Relaxed surfaces of NiCuP6 (Pn-3)

Miller indices refer to the conventional cell with roughly a = 7.9 Å. A slab's termination, or an adsorbate's site, needn't be the most stable one. Unless it was free, the lattice is the bulk crystal's, which may come from another functional.

A (110) slab (8 Cu, 8 Ni and 48 P atoms), relaxed in r2SCAN with the first 26 atoms held:
64
Lattice="7.9251 0 0 0 11.2077 0 0 0 24.9116" pbc="T T F"
P 1.115 4.851 10.636
P 2.848 10.455 10.636
P 6.81 4.803 10.684
P 5.077 10.407 10.684
Cu 1.981 2.802 11.437
Ni 5.944 2.802 11.437
Cu 1.981 8.406 11.437
Ni 5.944 8.406 11.437
P 2.848 0.753 12.238
P 5.077 0.801 12.19
P 1.115 6.357 12.238
P 6.81 6.405 12.19
P 7.891 2.791 12.674
P 3.996 8.394 12.674
P 5.061 3.566 13.427
P 6.826 9.17 13.427
P 2.864 3.614 13.475
P 1.099 9.218 13.475
Ni 1.981 0 14.239
Cu 5.944 0 14.239
P 0.034 1.237 14.228
Ni 1.981 5.604 14.239
Cu 5.944 5.604 14.239
P 3.929 6.841 14.228
P 0.034 4.367 14.25
P 3.929 9.971 14.25
P 3.256 2.983 7.031
P 0.706 8.587 7.031
P 6.964 3.513 7.7
P 4.924 9.117 7.7
P 1.256 3.634 8.017
P 2.706 9.238 8.017
P 3.803 1.319 8.439
P 0.16 6.923 8.439
P 3.932 4.514 8.531
P 0.031 10.118 8.531
Cu 6.069 5.555 8.633
Cu 5.819 11.159 8.633
Ni 1.987 0.011 8.81
Ni 1.975 5.615 8.81
P 6.808 2.022 9.317
P 5.08 7.626 9.317
P 1.086 1.93 9.434
P 2.877 7.534 9.434
P 4.006 2.874 10.11
P 7.882 8.478 10.11
P 2.866 1.961 14.974
P 5.049 2.003 15.01
P 1.097 7.565 14.974
P 6.839 7.606 15.01
P 7.879 2.832 15.825
P 4.008 8.436 15.825
P 2.829 4.938 16.437
P 1.134 10.542 16.437
P 5.071 4.876 16.462
P 6.817 10.48 16.462
Cu 1.947 2.868 16.84
Ni 5.974 2.852 16.764
Cu 2.016 8.472 16.84
Ni 5.913 8.456 16.764
P 1.066 1.004 17.841
P 6.784 1.055 17.758
P 2.896 6.608 17.841
P 5.103 6.659 17.758

A (110) slab (8 Cu, 8 Ni and 48 P atoms), relaxed in r2SCAN with the first 26 atoms held:
64
Lattice="7.9251 0 0 0 11.2077 0 0 0 25.3477" pbc="T T F"
P 1.115 4.851 10.636
P 2.848 10.455 10.636
P 6.81 4.803 10.684
P 5.077 10.407 10.684
Cu 1.981 2.802 11.437
Ni 5.944 2.802 11.437
Cu 1.981 8.406 11.437
Ni 5.944 8.406 11.437
P 2.848 0.753 12.238
P 5.077 0.801 12.19
P 1.115 6.357 12.238
P 6.81 6.405 12.19
P 7.891 2.791 12.674
P 3.996 8.394 12.674
P 5.061 3.566 13.427
P 6.826 9.17 13.427
P 2.864 3.614 13.475
P 1.099 9.218 13.475
Ni 1.981 0 14.239
Cu 5.944 0 14.239
P 0.034 1.237 14.228
Ni 1.981 5.604 14.239
Cu 5.944 5.604 14.239
P 3.929 6.841 14.228
P 0.034 4.367 14.25
P 3.929 9.971 14.25
P 0.644 8.647 7.073
P 4.934 9.175 7.677
P 6.848 3.655 7.849
P 1.096 3.716 7.888
P 2.706 9.283 8.004
P 3.866 1.321 8.512
P 0.123 6.973 8.486
P 3.903 4.564 8.634
P 0.025 10.165 8.601
Cu 5.981 5.664 8.733
Cu 5.831 11.201 8.667
Ni 2.005 0.07 8.826
Ni 1.943 5.64 8.813
P 1.1 2.024 9.338
P 5.057 7.69 9.321
P 6.779 2.043 9.358
P 2.867 7.565 9.402
P 3.997 2.9 10.076
P 7.874 8.514 10.166
P 2.843 1.953 14.952
P 5.053 1.992 14.988
P 1.093 7.554 14.968
P 6.84 7.586 15.019
P 3.981 8.449 15.831
P 7.897 2.819 15.868
P 1.125 10.511 16.435
P 2.794 4.975 16.457
P 6.807 10.455 16.479
P 5.021 4.871 16.63
Ni 5.879 2.779 16.828
Cu 1.991 8.444 16.85
Ni 5.882 8.445 16.762
Cu 2.035 2.842 16.903
P 1.062 0.943 17.875
P 6.782 0.956 17.853
P 2.83 6.624 17.944
P 5.041 6.744 17.862
P 4.087 3.307 17.999

A (111) slab (12 Cu, 12 Ni and 72 P atoms), relaxed in r2SCAN with the first 42 atoms held:
96
Lattice="11.2077 0 0 5.6039 9.7062 0 0 0 28.1735" pbc="T T F"
P 11.961 2.788 11.646
P 7.641 7.66 11.646
P 14.021 8.964 11.646
Cu 2.802 1.618 11.799
Cu 8.406 1.618 11.799
Cu 5.604 6.471 11.799
Cu 11.208 6.471 11.799
P 4.851 0.448 11.952
P 8.394 3.977 11.952
P 3.566 5.281 11.952
P 10.455 1.863 12.953
P 12.008 4.58 12.972
P 9.17 6.723 12.972
P 12.445 8.11 12.972
P 15.575 8.123 12.953
P 7.594 9.427 12.953
P 7.594 1.162 13.972
P 2.813 2.549 13.972
P 6.405 5.995 13.972
Ni 0 0 14.087
Ni 5.604 0 14.087
Ni 2.802 4.853 14.087
Ni 8.406 4.853 14.087
P 10.407 3.711 14.201
P 13.998 7.157 14.201
P 9.218 8.544 14.201
P 9.218 0.279 15.22
P 1.237 1.584 15.22
P 4.367 1.597 15.202
P 7.641 2.984 15.202
P 4.803 5.126 15.202
P 6.357 7.843 15.22
P 13.245 4.425 16.221
P 8.417 5.729 16.221
P 11.961 9.258 16.221
Cu 5.604 3.235 16.375
Cu 11.208 3.235 16.375
Cu 8.406 8.088 16.375
Cu 14.01 8.088 16.375
P 2.791 0.742 16.528
P 9.17 2.046 16.528
P 4.851 6.919 16.528
P 7.929 1.027 6.923
P 2.529 2.326 6.923
P 6.353 6.353 6.923
Cu 5.876 0.499 7.523
Cu 3.098 4.368 7.523
Cu 7.837 4.839 7.523
P 4.145 1.642 8.193
P 7.713 2.769 8.193
P 4.953 5.295 8.193
P 9.292 0.079 8.38
P 1.027 1.619 8.38
P 6.493 8.007 8.38
Ni 5.604 3.235 9.428
P 13.082 4.373 9.38
P 8.454 5.897 9.38
P 12.087 9.142 9.38
P 2.668 0.677 9.569
P 9.287 1.972 9.569
P 4.857 7.057 9.569
Ni 11.19 3.189 9.657
Ni 8.375 8.127 9.657
Ni 14.059 8.096 9.657
P 6.36 1.352 10.582
P 3.595 3.523 10.582
P 6.857 4.832 10.582
P 9.976 4.826 10.606
P 13.248 6.227 10.606
P 10.399 8.36 10.606
P 10.011 4.894 17.505
P 13.172 6.223 17.505
P 10.44 8.296 17.505
P 6.428 1.298 17.647
P 3.513 3.49 17.647
P 6.87 4.918 17.647
Ni 8.459 1.543 18.539
Ni 2.711 1.609 18.539
Ni 5.642 6.554 18.539
Ni 11.208 6.471 18.65
P 11.938 2.717 18.666
P 7.592 7.715 18.666
P 14.093 8.98 18.666
P 4.636 0.412 18.798
P 8.533 3.809 18.798
P 3.643 5.485 18.798
P 10.254 1.836 19.886
P 11.719 4.568 19.916
P 9.304 6.98 19.916
P 12.6 7.865 19.916
P 15.699 7.962 19.886
P 7.671 9.614 19.886
Cu 0 0 20.692
P 9.776 3.871 20.716
P 14.175 6.531 20.716
P 9.672 9.011 20.716

A (211) slab (16 Cu, 16 Ni and 96 P atoms), relaxed in r2SCAN with the first 60 atoms held:
128
Lattice="11.2077 0 0 0 13.7266 0 0 0 28.454" pbc="T T F"
P 9.17 4.547 11.426
P 9.218 11.449 11.398
Cu 0 5.719 11.678
Cu 5.604 5.719 11.678
Ni 0 12.583 11.678
Ni 5.604 12.583 11.678
P 2.038 6.892 11.93
P 1.99 13.716 11.957
P 6.357 10.448 12.126
P 6.405 3.546 12.153
P 8.417 1.297 12.42
P 8.417 8.122 12.364
P 3.614 12.468 12.84
P 3.566 5.566 12.867
P 4.803 2.317 13.023
P 4.851 9.141 13.05
Ni 2.802 3.432 13.296
Ni 8.406 3.432 13.296
P 6.841 6.874 13.33
P 9.971 6.892 13.317
Cu 2.802 10.295 13.296
Cu 8.406 10.295 13.296
P 6.841 13.698 13.275
P 9.971 13.716 13.261
P 0.753 11.449 13.541
P 0.801 4.547 13.568
P 2.038 1.297 13.724
P 1.99 8.122 13.751
P 8.394 5.566 14.172
P 8.394 12.468 14.227
P 10.407 3.317 14.438
P 10.455 10.141 14.465
P 3.614 6.874 14.634
P 3.566 13.698 14.661
Cu 0 1.144 14.913
Cu 5.604 1.144 14.913
Ni 0 8.007 14.913
Ni 5.604 8.007 14.913
P 7.641 2.317 15.165
P 7.594 9.141 15.193
P 0.753 5.873 15.361
P 0.801 12.697 15.389
P 2.813 3.546 15.6
P 2.813 10.448 15.655
P 9.17 0.99 16.103
P 9.218 7.893 16.075
P 10.455 4.565 16.286
P 10.407 11.468 16.258
Cu 2.802 5.719 16.531
Cu 8.406 5.719 16.531
P 1.237 9.122 16.51
P 4.367 9.141 16.497
Ni 2.802 12.583 16.531
Ni 8.406 12.583 16.531
P 1.237 2.298 16.565
P 4.367 2.317 16.552
P 6.357 6.874 16.776
P 6.405 13.698 16.804
P 7.594 3.546 16.987
P 7.641 10.448 16.959
P 1.22 13.671 7.325
P 1.464 6.637 7.445
P 10.758 5.61 7.937
P 10.666 12.561 7.892
Cu 11.198 10.409 8.642
P 7.819 11.476 8.569
Ni 11.154 3.557 8.696
P 7.36 4.234 8.85
Cu 5.837 10.581 8.829
P 0.813 1.5 8.887
P 0.93 8.322 8.861
P 2.693 12.904 9.145
P 2.684 6.056 9.271
P 9.195 3.232 9.574
P 9.189 10.055 9.603
P 10.447 7.021 9.655
P 10.494 0.066 9.757
P 4.274 4.6 9.885
P 4.281 11.561 9.986
P 1.2 4.571 10.051
P 1.233 11.53 10.106
Cu 8.467 1.119 10.161
Cu 2.74 1.219 10.191
P 6.532 2.425 10.223
Ni 8.442 7.969 10.175
Ni 2.748 8.069 10.231
P 6.469 9.053 10.312
P 7.631 5.815 10.375
P 7.617 12.695 10.369
P 2.814 10.199 10.88
P 2.822 3.358 10.951
P 4.85 1.033 11.174
P 4.794 7.885 11.189
P 2.793 0.985 17.392
P 2.778 7.87 17.381
P 4.861 5.48 17.657
P 4.776 12.427 17.714
P 9.328 2.342 17.873
P 9.265 9.139 17.905
Ni 0.035 3.51 18.032
Ni 5.605 3.383 18.146
Cu 5.68 10.201 18.051
Cu 0.005 10.348 18.066
P 1.962 4.596 18.52
P 1.89 11.625 18.468
P 6.345 1.261 18.607
P 6.368 8.039 18.673
P 8.57 5.755 18.976
P 8.611 12.574 18.984
P 3.605 3.376 19.444
Ni 8.366 7.919 19.417
Cu 8.423 1.039 19.478
Ni 2.958 8.003 19.516
P 4.799 0.048 19.571
Cu 2.881 1.19 19.634
P 4.629 6.647 19.571
P 3.204 10.221 19.674
P 7.006 4.392 19.811
P 10.155 4.465 19.823
P 10.088 11.209 19.922
P 7.058 11.292 19.903
Ni 4.938 11.625 19.89
P 2.121 6.09 20.178
P 1.758 12.997 20.183
P 8.564 3.057 20.442
P 8.478 9.786 20.525
P 3.921 5 20.952
P 3.122 11.643 21.304

A (100) slab (8 Cu, 8 Ni and 48 P atoms), relaxed in r2SCAN with the first 24 atoms held:
64
Lattice="7.9251 0 0 0 7.9251 0 0 0 28.9253" pbc="T T F"
Cu 1.981 1.981 11.915
Ni 5.944 1.981 11.915
Ni 1.981 5.944 11.915
Cu 5.944 5.944 11.915
P 7.891 2.848 12.798
P 5.061 3.929 12.782
P 2.864 3.996 12.782
P 0.034 5.077 12.798
P 2.848 1.099 13.93
P 5.077 1.099 13.863
P 2.848 6.826 13.863
P 5.077 6.826 13.93
P 0.034 2.848 14.995
P 2.864 3.929 15.011
P 5.061 3.996 15.011
P 7.891 5.077 14.995
Ni 1.981 1.981 15.878
Cu 5.944 1.981 15.878
Cu 1.981 5.944 15.878
Ni 5.944 5.944 15.878
P 1.099 0.034 16.744
P 6.826 7.891 16.744
P 3.929 1.115 16.76
P 3.996 6.81 16.76
P 0.058 2.901 7.112
P 7.867 5.024 7.112
P 2.926 3.924 7.531
P 4.999 4.001 7.531
Cu 5.99 2.041 8.071
Ni 1.931 2.07 8.129
Cu 1.935 5.884 8.071
Ni 5.994 5.856 8.129
P 1.118 0.036 8.689
P 3.933 1.133 8.678
P 3.992 6.792 8.678
P 6.807 7.889 8.689
P 1.096 2.869 9.992
P 6.829 5.056 9.992
P 6.818 2.871 10.063
P 1.108 5.055 10.063
P 3.999 1.125 10.918
P 3.926 6.8 10.918
P 6.824 0.043 10.953
P 1.101 7.882 10.953
P 1.115 2.863 17.787
P 6.81 5.062 17.787
P 6.822 2.854 17.856
P 1.104 5.071 17.856
P 6.826 0.037 18.979
P 3.993 1.106 18.995
P 3.932 6.819 18.995
P 1.099 7.888 18.979
Cu 1.972 1.974 19.788
Ni 5.942 1.997 19.77
Ni 1.983 5.928 19.77
Cu 5.953 5.951 19.788
P 4.977 3.931 20.223
P 2.948 3.994 20.223
P 7.885 2.914 20.685
P 0.04 5.011 20.685
P 2.871 1.074 21.821
P 5.077 1.094 21.795
P 2.848 6.831 21.795
P 5.054 6.851 21.821

A (110) slab (8 Cu, 8 Ni and 48 P atoms), relaxed in RPBE with the first 28 atoms held:
64
Lattice="8.0322 0 0 0 11.3593 0 0 0 25.0518" pbc="T T F"
P 4.05 2.846 10.232
P 7.998 8.526 10.232
P 1.122 4.916 10.68
P 6.91 4.868 10.727
P 5.139 10.548 10.727
P 2.894 10.596 10.68
Cu 2.008 2.84 11.491
Ni 6.024 2.84 11.491
Cu 2.008 8.519 11.491
Ni 6.024 8.519 11.491
P 2.894 0.764 12.302
P 5.139 0.811 12.254
P 1.122 6.443 12.302
P 6.91 6.491 12.254
P 7.998 2.833 12.75
P 4.05 8.513 12.75
P 5.13 3.61 13.513
P 6.919 9.289 13.513
P 2.903 3.657 13.561
P 1.114 9.337 13.561
Ni 2.008 0 14.331
Cu 6.024 0 14.331
P 0.034 1.259 14.324
P 0.034 4.421 14.337
Ni 2.008 5.68 14.331
Cu 6.024 5.68 14.331
P 3.982 6.938 14.324
P 3.982 10.101 14.337
P 3.334 3.002 7.079
P 0.682 8.681 7.079
P 7.061 3.562 7.71
P 4.988 9.242 7.71
P 1.28 3.673 8.024
P 2.736 9.352 8.024
P 3.852 1.326 8.505
P 0.164 7.006 8.505
P 3.985 4.519 8.617
P 0.031 10.199 8.617
Cu 6.143 5.618 8.653
Cu 5.906 11.298 8.653
Ni 2.003 0.001 8.837
Ni 2.013 5.681 8.837
P 6.899 2.062 9.335
P 5.15 7.742 9.335
P 1.093 1.96 9.455
P 2.923 7.64 9.455
P 2.902 1.996 15.073
P 5.119 2.039 15.106
P 1.114 7.675 15.073
P 6.929 7.719 15.106
P 7.984 2.862 15.928
P 4.064 8.542 15.928
P 2.877 5.015 16.551
P 5.135 4.953 16.578
P 6.914 10.633 16.578
P 1.14 10.695 16.551
Ni 6.053 2.897 16.899
Ni 5.996 8.577 16.899
Cu 1.973 2.915 16.985
Cu 2.043 8.595 16.985
P 6.88 1.06 17.912
P 5.169 6.739 17.912
P 1.07 1.008 17.992
P 2.946 6.687 17.992

A (110) slab (8 Cu, 8 Ni and 48 P atoms), relaxed in RPBE with the first 44 atoms held:
64
Lattice="8.0322 0 0 0 11.3593 0 0 0 25.0518" pbc="T T F"
P 1.07 1.008 5.81
P 2.946 6.687 5.81
P 6.88 1.06 5.89
P 5.169 6.739 5.89
Cu 1.973 2.915 6.817
Cu 2.043 8.595 6.817
Ni 6.053 2.897 6.903
Ni 5.996 8.577 6.903
P 5.135 4.953 7.224
P 6.914 10.633 7.224
P 2.877 5.015 7.25
P 1.14 10.695 7.25
P 7.984 2.862 7.874
P 4.064 8.542 7.874
P 2.902 1.996 8.729
P 5.119 2.039 8.696
P 1.114 7.675 8.729
P 6.929 7.719 8.696
Ni 2.008 0 9.471
Cu 6.024 0 9.471
P 0.034 1.259 9.477
P 0.034 4.421 9.465
Ni 2.008 5.68 9.471
Cu 6.024 5.68 9.471
P 3.982 6.938 9.477
P 3.982 10.101 9.465
P 2.903 3.657 10.241
P 1.114 9.337 10.241
P 5.13 3.61 10.289
P 6.919 9.289 10.289
P 7.998 2.833 11.052
P 4.05 8.513 11.052
P 2.894 0.764 11.5
P 5.139 0.811 11.547
P 1.122 6.443 11.5
P 6.91 6.491 11.547
Cu 2.008 2.84 12.311
Ni 6.024 2.84 12.311
Cu 2.008 8.519 12.311
Ni 6.024 8.519 12.311
P 1.122 4.916 13.122
P 6.91 4.868 13.074
P 5.139 10.548 13.074
P 2.894 10.596 13.122
P 4.053 2.91 13.663
P 7.995 8.59 13.663
P 1.1 1.97 14.342
P 2.916 7.65 14.342
P 6.901 2.067 14.466
P 5.148 7.747 14.466
Ni 2.012 0.019 14.973
Ni 2.004 5.699 14.973
Cu 6.153 5.631 15.162
Cu 5.896 11.31 15.162
P 3.849 1.352 15.34
P 3.981 4.562 15.255
P 0.167 7.032 15.34
P 0.035 10.242 15.255
P 1.275 3.686 15.773
P 2.741 9.365 15.773
P 7.065 3.561 16.099
P 4.984 9.241 16.099
P 3.295 3.021 16.769
P 0.721 8.7 16.769

A (110) slab with H added as an adsorbate (8 Cu, 1 H, 8 Ni and 48 P atoms), relaxed in RPBE with the first 46 atoms held:
65
Lattice="8.0322 0 0 0 11.3593 0 0 0 25.0518" pbc="T T F"
P 3.334 3.002 5.829
P 0.682 8.681 5.829
P 7.061 3.562 6.46
P 4.988 9.242 6.46
P 1.28 3.673 6.774
P 2.736 9.352 6.774
P 3.852 1.326 7.255
P 0.164 7.006 7.255
P 3.985 4.519 7.367
Cu 6.143 5.618 7.403
P 0.031 10.199 7.367
Cu 5.906 11.298 7.403
Ni 2.003 0.001 7.587
Ni 2.013 5.681 7.587
P 6.899 2.062 8.085
P 5.15 7.742 8.085
P 1.093 1.96 8.205
P 2.923 7.64 8.205
P 4.05 2.846 8.982
P 7.998 8.526 8.982
P 1.122 4.916 9.43
P 2.894 10.596 9.43
P 6.91 4.868 9.477
P 5.139 10.548 9.477
Cu 2.008 2.84 10.241
Ni 6.024 2.84 10.241
Cu 2.008 8.519 10.241
Ni 6.024 8.519 10.241
P 5.139 0.811 11.004
P 6.91 6.491 11.004
P 2.894 0.764 11.052
P 1.122 6.443 11.052
P 7.998 2.833 11.5
P 4.05 8.513 11.5
P 5.13 3.61 12.263
P 2.903 3.657 12.311
P 1.114 9.337 12.311
P 6.919 9.289 12.263
Ni 2.008 0 13.081
Cu 6.024 0 13.081
P 0.034 1.259 13.074
P 0.034 4.421 13.087
Ni 2.008 5.68 13.081
Cu 6.024 5.68 13.081
P 3.982 6.938 13.074
P 3.982 10.101 13.087
P 2.913 2.006 13.832
P 1.119 7.671 13.823
P 6.935 7.713 13.848
P 5.133 2.043 13.866
P 8 2.877 14.64
P 4.077 8.542 14.677
P 5.172 4.937 15.335
P 2.907 4.993 15.33
P 1.163 10.646 15.279
P 6.935 10.642 15.346
Ni 6.014 8.575 15.643
Ni 6.096 2.871 15.67
Cu 2.058 8.56 15.742
Cu 1.993 2.905 15.754
P 1.078 1.02 16.75
P 6.856 1.017 16.743
P 5.205 6.728 16.666
P 2.986 6.678 16.751
H 1.428 0.313 17.949

A (110) slab with H added as an adsorbate (8 Cu, 1 H, 8 Ni and 48 P atoms), relaxed in RPBE with the first 44 atoms held:
65
Lattice="8.0322 0 0 0 11.3593 0 0 0 25.0518" pbc="T T F"
P 1.07 1.008 5.81
P 2.946 6.687 5.81
P 6.88 1.06 5.89
P 5.169 6.739 5.89
Cu 1.973 2.915 6.817
Cu 2.043 8.595 6.817
Ni 6.053 2.897 6.903
Ni 5.996 8.577 6.903
P 5.135 4.953 7.224
P 6.914 10.633 7.224
P 2.877 5.015 7.25
P 1.14 10.695 7.25
P 7.984 2.862 7.874
P 4.064 8.542 7.874
P 2.902 1.996 8.729
P 5.119 2.039 8.696
P 1.114 7.675 8.729
P 6.929 7.719 8.696
Ni 2.008 0 9.471
Cu 6.024 0 9.471
P 0.034 1.259 9.477
P 0.034 4.421 9.465
Ni 2.008 5.68 9.471
Cu 6.024 5.68 9.471
P 3.982 6.938 9.477
P 3.982 10.101 9.465
P 2.903 3.657 10.241
P 1.114 9.337 10.241
P 5.13 3.61 10.289
P 6.919 9.289 10.289
P 7.998 2.833 11.052
P 4.05 8.513 11.052
P 2.894 0.764 11.5
P 5.139 0.811 11.547
P 1.122 6.443 11.5
P 6.91 6.491 11.547
Cu 2.008 2.84 12.311
Ni 6.024 2.84 12.311
Cu 2.008 8.519 12.311
Ni 6.024 8.519 12.311
P 1.122 4.916 13.122
P 6.91 4.868 13.074
P 5.139 10.548 13.074
P 2.894 10.596 13.122
P 4.05 2.902 13.642
P 7.993 8.595 13.663
P 1.112 2.007 14.386
P 6.905 2.038 14.428
P 2.89 7.638 14.355
P 5.126 7.751 14.462
Ni 2.018 0.02 14.978
Ni 1.978 5.684 14.998
Cu 6.082 5.671 15.146
Cu 5.897 11.294 15.159
P 3.884 1.329 15.312
P 3.958 4.538 15.256
P 0.154 7.047 15.346
P 0.035 10.246 15.258
P 2.726 9.365 15.779
P 1.341 3.681 15.892
P 7.04 3.669 15.945
P 4.969 9.24 16.094
P 3.43 2.951 16.778
P 0.699 8.701 16.776
H 6.68 2.992 17.156
